Relaxed surfaces of Li2Sn3Br8 (C2/m)

Miller indices refer to the conventional cell with roughly a = 14.2 Å, b = 8.7 Å, c = 7.5 Å, beta = 110.6°. A slab's termination, or an adsorbate's site, needn't be the most stable one. Unless it was free, the lattice is the bulk crystal's, which may come from another functional.

A (100) slab (16 Br, 4 Li and 6 Sn atoms), relaxed in r2SCAN with the first 10 atoms held:
26
Lattice="7.4237 0 0 0 8.6415 0 0 0 25.2394" pbc="T T F"
Br 0.096 0 11.003
Br 3.721 2.147 10.969
Br 3.721 6.494 10.969
Br 7.386 4.321 11.101
Li 4.953 0 11.511
Li 0.005 4.321 13.728
Br 4.995 0 14.139
Br 4.862 4.321 14.236
Br 1.237 2.174 14.27
Br 1.237 6.468 14.27
Br 2.419 0 7.638
Br 6.178 2.143 7.626
Br 2.519 4.321 7.629
Br 6.178 6.498 7.626
Li 4.938 0 7.789
Sn 1.248 2.102 9.334
Sn 4.908 4.321 9.261
Sn 1.248 6.539 9.334
Sn 3.71 2.218 15.905
Sn 3.71 6.423 15.905
Sn 0.05 0 15.978
Li 0.02 4.321 17.45
Br 2.439 0 17.611
Br 6.203 2.178 17.613
Br 2.539 4.321 17.601
Br 6.203 6.464 17.613

A (201) slab (24 Br, 6 Li and 9 Sn atoms), relaxed in r2SCAN with the first 19 atoms held:
39
Lattice="8.6415 0 0 -4.3207 11.8829 0 0 0 26.6279" pbc="T T F"
Sn 2.063 2.616 11.256
Sn 6.578 2.616 11.256
Br 2.147 5.586 11.252
Br 6.494 5.586 11.252
Br -2.174 11.528 11.26
Br 2.174 11.528 11.26
Li 4.321 10.202 11.492
Br 0 8.404 13.183
Br 0 2.589 13.29
Br 4.321 8.347 13.338
Sn 0 11.41 13.314
Br 4.321 2.532 13.445
Li 0 0.734 15.136
Br 2.174 5.35 15.376
Br 6.468 5.35 15.376
Sn -2.257 8.321 15.372
Sn 2.257 8.321 15.372
Br -2.174 11.291 15.368
Br 2.174 11.291 15.368
Br 2.136 6.038 6.986
Br 6.522 5.429 7.104
Sn 1.921 8.682 7.528
Li 0.013 5.411 8.398
Sn 4.614 5.58 9.025
Br 4.352 2.75 9.11
Br 0.015 2.824 9.229
Br -0.105 8.149 9.176
Br 4.017 8.786 9.209
Li 0.069 6.808 11.327
Li 4.251 4.128 15.301
Br 0.304 2.15 17.419
Br 4.305 8.112 17.399
Br 4.425 2.787 17.452
Br -0.031 8.186 17.518
Sn -0.293 5.356 17.603
Li 4.308 5.526 18.23
Sn 2.4 2.254 19.1
Br 6.44 5.507 19.524
Br 2.184 4.898 19.642
